Relaxed structures from a DFT study of Bi on Ta's site at the 1/2⟨111⟩ edge dislocation in Ta (Im-3m)

They can include metastable forms and reference structures, such as a clean host or a free molecule. Learned potentials proposed many of the starting structures, and made any amorphous part.

The defect in the dipole's cell (BiTa413), relaxed in PBEsol with the first 232 atoms held:
414
Lattice="32.7401 0 0 0.522 27.8847 -2.6796 0 0 8.0389" pbc="T T T"
Ta 11.855 17.828 -1.352
Ta 14.636 17.769 -1.359
Ta 14.77 22.425 -1.352
Ta 9.01 22.459 -1.354
Ta 11.891 22.471 -1.352
Ta 6.016 26.922 -1.368
Ta 8.977 27.024 -1.365
Ta 6.289 17.736 -1.341
Ta 9.064 17.816 -1.35
Ta 11.919 27.045 -1.347
Ta 14.866 26.98 -1.337
Ta 6.184 5.792 -0.051
Ta 9.29 5.956 -0.074
Ta 5.526 10.532 -0.064
Ta 8.22 10.731 -0.057
Ta 3.452 1.175 -0.011
Ta 6.456 1.334 -0.024
Ta 15.372 1.312 -0.002
Ta 9.433 1.44 -0.022
Ta 12.394 1.43 0
Ta 24.4 5.441 -0.013
Ta 30.16 5.448 -0.01
Ta 0.31 5.53 -0.017
Ta 21.514 5.519 -0.007
Ta 3.221 5.647 -0.031
Ta 18.609 5.633 0.006
Ta 15.654 5.775 0.022
Ta 24.496 10.09 -0.008
Ta 27.282 10.057 -0.012
Ta 30.071 10.093 -0.016
Ta 21.73 10.191 0.004
Ta 32.836 10.195 -0.029
Ta 2.827 10.346 -0.049
Ta 18.999 10.337 0.022
Ta 16.301 10.52 0.037
Ta 13.612 10.721 0.035
Ta 10.917 10.816 -0.008
Ta 5.425 15.317 -0.012
Ta 16.416 15.313 -0.011
Ta 8.166 15.443 -0.017
Ta 13.68 15.44 -0.005
Ta 10.923 15.487 -0.01
Ta 8.097 20.133 -0.005
Ta 13.757 20.134 -0.019
Ta 16.574 20.053 -0.031
Ta 10.927 20.164 -0.012
Ta 8.014 24.724 -0.022
Ta 13.852 24.733 -0.004
Ta 10.933 24.766 -0.014
Ta 12.561 5.95 0.053
Ta 7.46 8.271 1.176
Ta 10.058 8.4 1.231
Ta 20.44 3.291 1.316
Ta 2.375 3.358 1.334
Ta 17.459 3.445 1.331
Ta 5.379 3.523 1.317
Ta 14.437 3.62 1.349
Ta 8.407 3.675 1.308
Ta 11.422 3.705 1.332
Ta 26.337 7.727 1.329
Ta 29.168 7.74 1.324
Ta 23.509 7.775 1.338
Ta 31.992 7.807 1.313
Ta 2.052 7.918 1.29
Ta 4.8 8.064 1.252
Ta 20.884 12.626 1.33
Ta 1.853 12.686 1.319
Ta 18.179 12.797 1.345
Ta 4.556 12.866 1.307
Ta 7.261 13.045 1.297
Ta 10 13.134 1.318
Ta 15.557 17.735 1.316
Ta 7.211 17.77 1.335
Ta 9.994 17.827 1.328
Ta 12.784 17.816 1.326
Ta 7.087 22.419 1.327
Ta 15.732 22.398 1.326
Ta 9.971 22.469 1.326
Ta 12.85 22.462 1.329
Ta 15.854 26.941 1.343
Ta 7.006 26.964 1.311
Ta 9.959 27.041 1.319
Ta 12.899 27.032 1.338
Ta 20.7 7.869 1.353
Ta 17.931 8 1.388
Ta 15.235 8.176 1.435
Ta 15.479 12.982 1.357
Ta 12.756 13.113 1.352
Ta 12.629 8.385 1.503
Ta 4.202 5.692 2.644
Ta 7.202 5.856 2.614
Ta 10.363 5.958 2.646
Ta 1.011 10.242 2.645
Ta 3.728 10.404 2.624
Ta 6.424 10.602 2.617
Ta 9.121 10.777 2.63
Ta 4.454 1.229 2.664
Ta 16.371 1.258 2.674
Ta 7.45 1.376 2.654
Ta 13.385 1.398 2.68
Ta 10.42 1.453 2.664
Ta 25.359 5.426 2.667
Ta 28.238 5.42 2.67
Ta 22.477 5.488 2.669
Ta 31.122 5.47 2.668
Ta 1.277 5.566 2.659
Ta 19.581 5.592 2.681
Ta 16.645 5.724 2.694
Ta 13.601 5.907 2.734
Ta 25.423 10.071 2.669
Ta 28.213 10.061 2.667
Ta 30.996 10.12 2.661
Ta 22.649 10.151 2.679
Ta 19.905 10.285 2.695
Ta 17.199 10.456 2.713
Ta 14.51 10.66 2.716
Ta 11.815 10.803 2.696
Ta 17.322 15.259 2.665
Ta 6.336 15.366 2.664
Ta 14.595 15.405 2.675
Ta 9.084 15.467 2.664
Ta 11.843 15.481 2.672
Ta 9.04 20.15 2.671
Ta 14.699 20.112 2.657
Ta 11.871 20.161 2.666
Ta 8.988 24.746 2.66
Ta 14.828 24.707 2.678
Ta 11.906 24.763 2.67
Ta 8.321 8.349 3.827
Ta 5.696 8.124 3.917
Ta 3.371 3.411 4.008
Ta 18.457 3.39 4.005
Ta 6.389 3.582 3.99
Ta 15.448 3.561 4.022
Ta 9.412 3.696 3.997
Ta 12.428 3.689 4.02
Ta 27.281 7.724 4.008
Ta 0.189 7.84 3.988
Ta 21.633 7.833 4.026
Ta 24.45 7.754 4.015
Ta 30.111 7.757 4.001
Ta 2.975 7.963 3.957
Ta 10.906 8.393 4.021
Ta 2.755 12.745 3.994
Ta 19.079 12.739 4.021
Ta 5.456 12.93 3.983
Ta 16.379 12.921 4.033
Ta 8.17 13.087 3.979
Ta 10.92 13.139 4.009
Ta 13.668 13.081 4.038
Ta 16.476 17.695 3.991
Ta 8.136 17.797 4.011
Ta 10.925 17.831 4.008
Ta 13.711 17.797 4.004
Ta 8.049 22.442 4.005
Ta 13.809 22.446 4.009
Ta 10.931 22.473 4.006
Ta 16.845 26.896 4.022
Ta 7.993 26.998 3.992
Ta 10.939 27.048 4.005
Ta 13.882 27.01 4.021
Ta 18.849 7.953 4.055
Ta 16.126 8.109 4.093
Ta 13.497 8.335 4.184
Ta 17.372 1.202 5.349
Ta 5.456 1.284 5.339
Ta 8.444 1.413 5.335
Ta 26.318 5.417 5.347
Ta 29.198 5.43 5.35
Ta 23.439 5.462 5.347
Ta 32.085 5.498 5.346
Ta 2.246 5.605 5.333
Ta 5.189 5.74 5.317
Ta 8.249 5.922 5.276
Ta 26.352 10.06 5.348
Ta 29.143 10.073 5.346
Ta 31.918 10.155 5.336
Ta 1.921 10.292 5.318
Ta 4.627 10.466 5.299
Ta 7.32 10.672 5.3
Ta 10.018 10.806 5.327
Ta 18.225 15.203 5.339
Ta 7.25 15.409 5.342
Ta 10.004 15.482 5.346
Ta 12.814 20.15 5.343
Ta 15.638 20.085 5.333
Ta 9.983 20.16 5.349
Ta 7.038 24.697 5.336
Ta 9.961 24.76 5.342
Ta 11.407 1.449 5.353
Ta 14.378 1.357 5.36
Ta 20.549 5.554 5.356
Ta 17.63 5.677 5.368
Ta 14.644 5.837 5.394
Ta 11.507 5.959 5.377
Ta 23.571 10.117 5.355
Ta 20.815 10.236 5.369
Ta 18.097 10.394 5.388
Ta 15.404 10.589 5.397
Ta 12.712 10.77 5.39
Ta 4.518 15.263 5.351
Ta 15.508 15.362 5.352
Ta 12.762 15.465 5.354
Ta 7.156 20.11 5.358
Ta 15.805 24.675 5.359
Ta 12.879 24.753 5.352
Ta 9.189 8.391 6.52
Ta 3.892 8.011 6.624
Ta 6.586 8.191 6.572
Ta 1.382 3.31 6.697
Ta 19.451 3.338 6.679
Ta 4.373 3.466 6.682
Ta 16.456 3.501 6.696
Ta 7.401 3.637 6.664
Ta 10.419 3.708 6.684
Ta 13.432 3.663 6.708
Ta 25.393 7.737 6.691
Ta 28.225 7.728 6.686
Ta 22.569 7.802 6.701
Ta 31.052 7.78 6.677
Ta 1.123 7.877 6.66
Ta 19.771 7.909 6.722
Ta 19.98 12.682 6.695
Ta 3.656 12.804 6.67
Ta 17.279 12.858 6.708
Ta 6.357 12.991 6.659
Ta 14.575 13.037 6.719
Ta 9.083 13.117 6.666
Ta 11.839 13.132 6.7
Ta 17.023 8.051 6.76
Ta 14.357 8.252 6.83
Ta 11.758 8.401 6.805
Ta 26.527 21.912 -1.465
Ta 25.498 17.114 -1.398
Ta 22.802 17.296 -1.4
Ta 20.112 17.489 -1.39
Ta 17.391 17.648 -1.371
Ta 23.498 22.049 -1.386
Ta 20.551 22.209 -1.368
Ta 17.65 22.33 -1.359
Ta 6.128 22.392 -1.35
Ta 23.814 26.534 -1.355
Ta 29.79 26.515 -1.373
Ta 32.767 26.609 -1.351
Ta 3.025 26.774 -1.36
Ta 28.19 17.072 -1.338
Ta 30.897 17.204 -1.309
Ta 0.849 17.413 -1.308
Ta 3.551 17.597 -1.324
Ta 30.057 21.966 -1.301
Ta 33.06 22.146 -1.33
Ta 3.239 22.286 -1.343
Ta 26.801 26.433 -1.349
Ta 20.825 26.691 -1.348
Ta 17.834 26.849 -1.339
Ta 24.727 19.543 -0.181
Ta 27.315 19.472 -0.074
Ta 22.086 19.774 -0.077
Ta 19.359 19.926 -0.054
Ta 28.856 24.297 -0.076
Ta 27.271 0.836 -0.01
Ta 24.326 0.882 -0.018
Ta 30.22 0.895 -0.005
Ta 0.452 1.018 -0.005
Ta 21.361 0.996 -0.02
Ta 18.367 1.154 -0.012
Ta 27.279 5.417 -0.011
Ta 27.284 14.743 -0.016
Ta 24.54 14.8 -0.044
Ta 30.037 14.795 0.017
Ta 21.829 14.965 -0.034
Ta 32.754 14.95 0.01
Ta 2.715 15.143 0
Ta 19.127 15.144 -0.025
Ta 2.508 19.922 0.033
Ta 5.286 20.048 0.005
Ta 25.747 24.204 -0.02
Ta 22.735 24.33 -0.01
Ta 31.838 24.308 -0.019
Ta 2.109 24.486 -0.021
Ta 19.737 24.503 -0.005
Ta 5.079 24.628 -0.025
Ta 16.778 24.64 0.001
Ta 32.537 19.749 0.06
Ta 29.938 19.496 0.17
Ta 26.305 3.127 1.328
Ta 29.222 3.144 1.333
Ta 23.382 3.181 1.321
Ta 32.153 3.229 1.338
Ta 26.363 12.405 1.323
Ta 29.121 12.418 1.331
Ta 23.61 12.48 1.321
Ta 31.87 12.52 1.331
Ta 26.398 17.083 1.289
Ta 23.696 17.221 1.283
Ta 21.006 17.425 1.285
Ta 4.46 17.647 1.349
Ta 18.301 17.597 1.303
Ta 24.437 21.979 1.285
Bi 27.807 21.994 1.316
Ta 1.308 22.192 1.346
Ta 21.508 22.158 1.308
Ta 4.202 22.325 1.335
Ta 18.612 22.292 1.318
Ta 27.787 26.439 1.33
Ta 24.819 26.488 1.327
Ta 30.761 26.508 1.328
Ta 21.83 26.634 1.328
Ta 1.018 26.661 1.328
Ta 4.023 26.825 1.317
Ta 18.832 26.796 1.338
Ta 29.091 17.105 1.369
Ta 31.792 17.265 1.372
Ta 1.748 17.477 1.369
Ta 31.126 22.014 1.365
Ta 25.556 19.463 2.489
Ta 25.45 14.771 2.639
Ta 22.728 14.902 2.642
Ta 22.966 19.706 2.589
Ta 20.268 19.879 2.617
Ta 17.503 20.012 2.646
Ta 22.355 0.946 2.658
Ta 25.309 0.857 2.662
Ta 28.252 0.859 2.677
Ta 31.209 0.93 2.682
Ta 1.451 1.069 2.675
Ta 19.368 1.098 2.664
Ta 28.205 14.748 2.674
Ta 30.946 14.833 2.698
Ta 0.912 15.017 2.686
Ta 20.026 15.085 2.651
Ta 3.615 15.202 2.675
Ta 0.681 19.817 2.729
Ta 3.421 19.968 2.704
Ta 6.22 20.082 2.682
Ta 29.823 24.221 2.676
Ta 23.736 24.278 2.673
Ta 26.714 24.279 2.729
Ta 32.838 24.36 2.664
Ta 3.1 24.536 2.659
Ta 20.727 24.453 2.675
Ta 17.761 24.597 2.68
Ta 6.062 24.665 2.654
Ta 28.17 19.483 2.757
Ta 30.768 19.58 2.831
Ta 27.276 3.127 4.009
Ta 21.426 3.248 3.995
Ta 24.359 3.155 4.001
Ta 30.195 3.165 4.016
Ta 0.394 3.264 4.019
Ta 24.525 12.446 3.999
Ta 27.283 12.399 4.005
Ta 30.04 12.443 4.013
Ta 21.788 12.572 4.006
Ta 32.781 12.57 4.007
Ta 27.299 17.063 3.997
Ta 24.593 17.166 3.963
Ta 21.903 17.362 3.964
Ta 2.645 17.541 4.043
Ta 19.208 17.546 3.976
Ta 5.373 17.694 4.022
Ta 25.501 21.941 3.956
Ta 22.495 22.114 3.983
Ta 32.06 22.081 4.036
Ta 2.264 22.243 4.022
Ta 19.576 22.251 3.996
Ta 5.166 22.361 4.011
Ta 16.688 22.365 4.004
Ta 28.774 26.439 4.005
Ta 25.789 26.5 4.027
Ta 22.819 26.585 4.008
Ta 31.766 26.554 4.011
Ta 2.025 26.718 4.003
Ta 19.827 26.746 4.016
Ta 5.023 26.877 3.993
Ta 29.991 17.145 4.053
Ta 32.688 17.344 4.057
Ta 29.035 21.921 4.118
Ta 26.464 19.472 5.19
Ta 23.862 19.651 5.228
Ta 23.339 0.913 5.334
Ta 26.291 0.854 5.341
Ta 20.365 1.045 5.339
Ta 23.634 14.849 5.315
Ta 26.366 14.753 5.33
Ta 20.928 15.027 5.329
Ta 21.183 19.829 5.289
Ta 18.432 19.971 5.317
Ta 24.749 24.228 5.345
Ta 27.783 24.159 5.345
Ta 30.82 24.249 5.348
Ta 1.112 24.427 5.34
Ta 4.096 24.584 5.335
Ta 29.235 0.865 5.355
Ta 32.195 0.965 5.357
Ta 2.451 1.121 5.352
Ta 29.121 14.769 5.366
Ta 31.849 14.89 5.377
Ta 1.812 15.083 5.361
Ta 1.587 19.872 5.401
Ta 4.353 20.011 5.372
Ta 21.721 24.396 5.354
Ta 18.743 24.553 5.358
Ta 29.026 19.492 5.52
Ta 31.632 19.696 5.457
Ta 25.331 3.137 6.684
Ta 28.248 3.129 6.69
Ta 22.404 3.215 6.678
Ta 31.173 3.193 6.695
Ta 25.443 12.42 6.679
Ta 28.203 12.404 6.688
Ta 22.698 12.524 6.682
Ta 30.956 12.477 6.692
Ta 0.95 12.624 6.682

The defect in the dipole's cell (BiTa413), relaxed in PBEsol with the first 231 atoms held:
414
Lattice="32.7401 0 0 0.522 27.8847 -2.6796 0 0 8.0389" pbc="T T T"
Ta 17.391 17.65 -1.373
Ta 11.855 17.828 -1.352
Ta 14.636 17.769 -1.359
Ta 14.77 22.425 -1.352
Ta 9.01 22.459 -1.354
Ta 11.891 22.471 -1.352
Ta 8.977 27.024 -1.365
Ta 9.064 17.816 -1.35
Ta 17.841 26.846 -1.341
Ta 11.919 27.045 -1.347
Ta 14.866 26.98 -1.337
Ta 6.184 5.792 -0.051
Ta 9.29 5.956 -0.074
Ta 5.526 10.532 -0.064
Ta 8.22 10.731 -0.057
Ta 18.372 1.148 -0.014
Ta 6.456 1.334 -0.024
Ta 15.372 1.312 -0.002
Ta 9.433 1.44 -0.022
Ta 12.394 1.43 0
Ta 24.4 5.441 -0.013
Ta 30.16 5.448 -0.01
Ta 0.31 5.53 -0.017
Ta 21.514 5.519 -0.007
Ta 3.221 5.647 -0.031
Ta 18.609 5.633 0.006
Ta 15.654 5.775 0.022
Ta 24.496 10.09 -0.008
Ta 27.282 10.057 -0.012
Ta 30.071 10.093 -0.016
Ta 21.73 10.191 0.004
Ta 32.836 10.195 -0.029
Ta 2.827 10.346 -0.049
Ta 18.999 10.337 0.022
Ta 16.301 10.52 0.037
Ta 13.612 10.721 0.035
Ta 10.917 10.816 -0.008
Ta 19.126 15.146 -0.025
Ta 5.425 15.317 -0.012
Ta 16.416 15.313 -0.011
Ta 8.166 15.443 -0.017
Ta 13.68 15.44 -0.005
Ta 10.923 15.487 -0.01
Ta 8.097 20.133 -0.005
Ta 13.757 20.134 -0.019
Ta 16.574 20.053 -0.031
Ta 10.927 20.164 -0.012
Ta 16.786 24.638 0.001
Ta 8.014 24.724 -0.022
Ta 13.852 24.733 -0.004
Ta 10.933 24.766 -0.014
Ta 12.561 5.95 0.053
Ta 7.46 8.271 1.176
Ta 10.058 8.4 1.231
Ta 20.44 3.291 1.316
Ta 2.375 3.358 1.334
Ta 17.459 3.445 1.331
Ta 5.379 3.523 1.317
Ta 14.437 3.62 1.349
Ta 8.407 3.675 1.308
Ta 11.422 3.705 1.332
Ta 26.337 7.727 1.329
Ta 29.168 7.74 1.324
Ta 23.509 7.775 1.338
Ta 31.992 7.807 1.313
Ta 2.052 7.918 1.29
Ta 4.8 8.064 1.252
Ta 20.884 12.626 1.33
Ta 18.179 12.797 1.345
Ta 4.556 12.866 1.307
Ta 7.261 13.045 1.297
Ta 10 13.134 1.318
Ta 18.301 17.601 1.3
Ta 15.557 17.735 1.316
Ta 7.211 17.77 1.335
Ta 9.994 17.827 1.328
Ta 12.784 17.816 1.326
Ta 15.732 22.398 1.326
Ta 9.971 22.469 1.326
Ta 12.85 22.462 1.329
Ta 15.854 26.941 1.343
Ta 7.006 26.964 1.311
Ta 9.959 27.041 1.319
Ta 12.899 27.032 1.338
Ta 20.7 7.869 1.353
Ta 17.931 8 1.388
Ta 15.235 8.176 1.435
Ta 15.479 12.982 1.357
Ta 12.756 13.113 1.352
Ta 12.629 8.385 1.503
Ta 4.202 5.692 2.644
Ta 7.202 5.856 2.614
Ta 10.363 5.958 2.646
Ta 1.011 10.242 2.645
Ta 3.728 10.404 2.624
Ta 6.424 10.602 2.617
Ta 9.121 10.777 2.63
Ta 17.507 20.017 2.642
Ta 4.454 1.229 2.664
Ta 16.371 1.258 2.674
Ta 7.45 1.376 2.654
Ta 13.385 1.398 2.68
Ta 10.42 1.453 2.664
Ta 25.359 5.426 2.667
Ta 22.477 5.488 2.669
Ta 31.122 5.47 2.668
Ta 1.277 5.566 2.659
Ta 19.581 5.592 2.681
Ta 16.645 5.724 2.694
Ta 13.601 5.907 2.734
Ta 25.423 10.071 2.669
Ta 28.213 10.061 2.667
Ta 30.996 10.12 2.661
Ta 22.649 10.151 2.679
Ta 19.905 10.285 2.695
Ta 17.199 10.456 2.713
Ta 14.51 10.66 2.716
Ta 11.815 10.803 2.696
Ta 17.322 15.259 2.665
Ta 6.336 15.366 2.664
Ta 14.595 15.405 2.675
Ta 9.084 15.467 2.664
Ta 11.843 15.481 2.672
Ta 9.04 20.15 2.671
Ta 14.699 20.112 2.657
Ta 11.871 20.161 2.666
Ta 8.988 24.746 2.66
Ta 14.828 24.707 2.678
Ta 11.906 24.763 2.67
Ta 8.321 8.349 3.827
Ta 5.696 8.124 3.917
Ta 21.424 3.248 3.995
Ta 3.371 3.411 4.008
Ta 18.457 3.39 4.005
Ta 6.389 3.582 3.99
Ta 15.448 3.561 4.022
Ta 9.412 3.696 3.997
Ta 12.428 3.689 4.02
Ta 27.281 7.724 4.008
Ta 0.189 7.84 3.988
Ta 21.633 7.833 4.026
Ta 24.45 7.754 4.015
Ta 30.111 7.757 4.001
Ta 2.975 7.963 3.957
Ta 10.906 8.393 4.021
Ta 21.789 12.573 4.006
Ta 2.755 12.745 3.994
Ta 19.079 12.739 4.021
Ta 5.456 12.93 3.983
Ta 16.379 12.921 4.033
Ta 8.17 13.087 3.979
Ta 10.92 13.139 4.009
Ta 13.668 13.081 4.038
Ta 16.476 17.695 3.991
Ta 8.136 17.797 4.011
Ta 10.925 17.831 4.008
Ta 13.711 17.797 4.004
Ta 8.049 22.442 4.005
Ta 13.809 22.446 4.009
Ta 16.695 22.367 4.003
Ta 10.931 22.473 4.006
Ta 16.845 26.896 4.022
Ta 7.993 26.998 3.992
Ta 10.939 27.048 4.005
Ta 13.882 27.01 4.021
Ta 18.849 7.953 4.055
Ta 16.126 8.109 4.093
Ta 13.497 8.335 4.184
Ta 17.372 1.202 5.349
Ta 5.456 1.284 5.339
Ta 8.444 1.413 5.335
Ta 26.318 5.417 5.347
Ta 23.439 5.462 5.347
Ta 32.085 5.498 5.346
Ta 2.246 5.605 5.333
Ta 5.189 5.74 5.317
Ta 8.249 5.922 5.276
Ta 26.352 10.06 5.348
Ta 29.143 10.073 5.346
Ta 31.918 10.155 5.336
Ta 1.921 10.292 5.318
Ta 4.627 10.466 5.299
Ta 7.32 10.672 5.3
Ta 10.018 10.806 5.327
Ta 18.225 15.203 5.339
Ta 7.25 15.409 5.342
Ta 10.004 15.482 5.346
Ta 12.814 20.15 5.343
Ta 15.638 20.085 5.333
Ta 9.983 20.16 5.349
Ta 9.961 24.76 5.342
Ta 11.407 1.449 5.353
Ta 14.378 1.357 5.36
Ta 20.549 5.554 5.356
Ta 17.63 5.677 5.368
Ta 14.644 5.837 5.394
Ta 11.507 5.959 5.377
Ta 23.571 10.117 5.355
Ta 20.815 10.236 5.369
Ta 18.097 10.394 5.388
Ta 15.404 10.589 5.397
Ta 12.712 10.77 5.39
Ta 15.508 15.362 5.352
Ta 12.762 15.465 5.354
Ta 15.805 24.675 5.359
Ta 12.879 24.753 5.352
Ta 9.189 8.391 6.52
Ta 3.892 8.011 6.624
Ta 6.586 8.191 6.572
Ta 19.451 3.338 6.679
Ta 4.373 3.466 6.682
Ta 16.456 3.501 6.696
Ta 7.401 3.637 6.664
Ta 10.419 3.708 6.684
Ta 13.432 3.663 6.708
Ta 25.393 7.737 6.691
Ta 28.225 7.728 6.686
Ta 22.569 7.802 6.701
Ta 31.052 7.78 6.677
Ta 1.123 7.877 6.66
Ta 19.771 7.909 6.722
Ta 19.98 12.682 6.695
Ta 3.656 12.804 6.67
Ta 17.279 12.858 6.708
Ta 6.357 12.991 6.659
Ta 14.575 13.037 6.719
Ta 9.083 13.117 6.666
Ta 11.839 13.132 6.7
Ta 17.023 8.051 6.76
Ta 14.357 8.252 6.83
Ta 11.758 8.401 6.805
Ta 25.502 17.13 -1.395
Ta 28.208 17.067 -1.355
Ta 22.81 17.31 -1.397
Ta 20.116 17.492 -1.388
Ta 26.485 21.923 -1.4
Ta 23.47 22.071 -1.383
Ta 20.542 22.207 -1.367
Ta 17.651 22.327 -1.359
Ta 6.127 22.396 -1.35
Ta 23.806 26.548 -1.353
Ta 29.756 26.458 -1.355
Ta 32.754 26.595 -1.351
Ta 3.018 26.767 -1.359
Ta 6.013 26.923 -1.369
Ta 30.9 17.185 -1.307
Ta 0.858 17.398 -1.303
Ta 3.56 17.593 -1.321
Ta 6.294 17.736 -1.341
Ta 33.026 22.123 -1.331
Ta 3.226 22.287 -1.341
Ta 26.771 26.485 -1.334
Ta 20.82 26.697 -1.347
Ta 30.003 21.945 -1.241
Ta 27.362 19.463 -0.134
Ta 24.759 19.595 -0.147
Ta 22.099 19.778 -0.076
Ta 19.362 19.926 -0.051
Ta 24.323 0.886 -0.025
Ta 27.27 0.852 -0.016
Ta 30.217 0.888 -0.003
Ta 0.446 1.007 -0.003
Ta 21.358 1 -0.023
Ta 3.45 1.173 -0.012
Ta 27.279 5.416 -0.01
Ta 27.279 14.746 -0.026
Ta 24.541 14.814 -0.045
Ta 30.034 14.795 0.008
Ta 32.757 14.938 0.014
Ta 21.83 14.973 -0.034
Ta 2.717 15.139 -0.002
Ta 2.513 19.92 0.034
Ta 5.289 20.053 0.007
Ta 25.731 24.206 -0.017
Ta 28.766 24.17 -0.019
Ta 22.706 24.35 -0.01
Ta 31.804 24.285 -0.015
Ta 2.093 24.474 -0.024
Ta 19.726 24.505 -0.005
Ta 5.075 24.628 -0.027
Ta 32.541 19.746 0.086
Ta 29.928 19.522 0.168
Ta 27.548 21.915 1.213
Ta 26.304 3.128 1.327
Ta 29.222 3.142 1.333
Ta 23.382 3.186 1.32
Ta 32.153 3.224 1.337
Ta 26.359 12.406 1.32
Ta 29.119 12.417 1.328
Ta 23.609 12.486 1.32
Ta 31.869 12.515 1.329
Ta 1.855 12.678 1.317
Ta 26.406 17.09 1.286
Ta 29.1 17.092 1.347
Ta 23.708 17.246 1.28
Ta 21.018 17.434 1.286
Ta 24.487 22.005 1.281
Ta 1.283 22.189 1.343
Ta 21.521 22.163 1.307
Ta 4.199 22.328 1.332
Ta 18.613 22.29 1.317
Ta 7.088 22.423 1.327
Ta 27.78 26.431 1.333
Ta 24.799 26.502 1.323
Ta 30.776 26.545 1.305
Ta 21.817 26.643 1.329
Ta 1.018 26.656 1.325
Ta 4.018 26.825 1.316
Ta 18.828 26.798 1.337
Ta 31.807 17.25 1.369
Ta 1.76 17.467 1.369
Ta 4.467 17.648 1.35
Ta 31.031 22.004 1.373
Ta 25.633 19.506 2.496
Ta 25.45 14.773 2.637
Ta 22.734 14.915 2.642
Ta 20.03 15.088 2.65
Ta 28.211 19.469 2.646
Ta 23.002 19.723 2.594
Ta 20.286 19.88 2.617
Ta 29.841 24.324 2.599
Ta 28.25 0.843 2.672
Ta 25.308 0.862 2.663
Ta 31.205 0.926 2.675
Ta 22.35 0.956 2.658
Ta 1.448 1.065 2.672
Ta 19.365 1.102 2.664
Ta 28.239 5.422 2.669
Ta 28.2 14.748 2.666
Ta 30.948 14.829 2.695
Ta 0.92 15.004 2.686
Ta 3.621 15.2 2.675
Ta 0.715 19.798 2.731
Ta 3.438 19.97 2.704
Ta 6.225 20.085 2.68
Ta 26.732 24.188 2.658
Ta 23.721 24.286 2.663
Ta 32.824 24.355 2.655
Ta 3.089 24.534 2.654
Ta 20.72 24.454 2.67
Ta 17.758 24.598 2.679
Ta 6.056 24.667 2.653
Ta 30.845 19.54 2.841
Ta 27.277 3.125 4.01
Ta 24.358 3.157 4.002
Ta 30.197 3.164 4.015
Ta 0.396 3.266 4.018
Ta 24.524 12.45 3.999
Ta 27.28 12.4 4.002
Ta 30.038 12.44 4.009
Ta 32.78 12.565 4.006
Ta 27.308 17.073 3.977
Ta 24.602 17.178 3.963
Ta 21.912 17.371 3.961
Ta 2.66 17.532 4.045
Ta 19.213 17.546 3.976
Ta 5.379 17.694 4.024
Ta 25.422 21.943 3.958
Bi 28.836 22.002 3.98
Ta 22.479 22.115 3.984
Ta 32.104 22.061 4.033
Ta 2.274 22.236 4.021
Ta 19.577 22.249 3.993
Ta 5.162 22.365 4.011
Ta 28.768 26.448 4.012
Ta 25.805 26.464 4.004
Ta 31.748 26.544 4.006
Ta 22.821 26.589 4.005
Ta 2.011 26.71 4.004
Ta 19.826 26.745 4.014
Ta 5.016 26.875 3.993
Ta 30.002 17.137 4.05
Ta 32.701 17.317 4.05
Ta 26.464 19.441 5.186
Ta 26.29 0.847 5.344
Ta 23.341 0.912 5.338
Ta 20.364 1.047 5.34
Ta 29.199 5.432 5.348
Ta 26.363 14.755 5.321
Ta 23.634 14.858 5.318
Ta 20.929 15.03 5.327
Ta 23.876 19.657 5.254
Ta 21.192 19.831 5.289
Ta 18.436 19.969 5.317
Ta 24.722 24.243 5.346
Ta 1.08 24.406 5.34
Ta 21.712 24.405 5.349
Ta 4.079 24.582 5.335
Ta 7.037 24.698 5.334
Ta 29.233 0.875 5.359
Ta 32.197 0.967 5.361
Ta 2.449 1.12 5.351
Ta 29.12 14.763 5.356
Ta 31.855 14.876 5.375
Ta 1.818 15.073 5.362
Ta 4.524 15.258 5.351
Ta 1.603 19.866 5.403
Ta 4.355 20.012 5.377
Ta 7.16 20.113 5.358
Ta 27.699 24.269 5.403
Ta 30.806 24.252 5.354
Ta 18.742 24.551 5.356
Ta 29.067 19.5 5.466
Ta 31.677 19.628 5.497
Ta 25.333 3.139 6.682
Ta 28.25 3.133 6.69
Ta 22.407 3.213 6.675
Ta 31.172 3.191 6.697
Ta 1.381 3.306 6.697
Ta 25.44 12.423 6.678
Ta 28.2 12.403 6.684
Ta 22.697 12.527 6.682
Ta 30.954 12.474 6.691
Ta 0.949 12.62 6.681
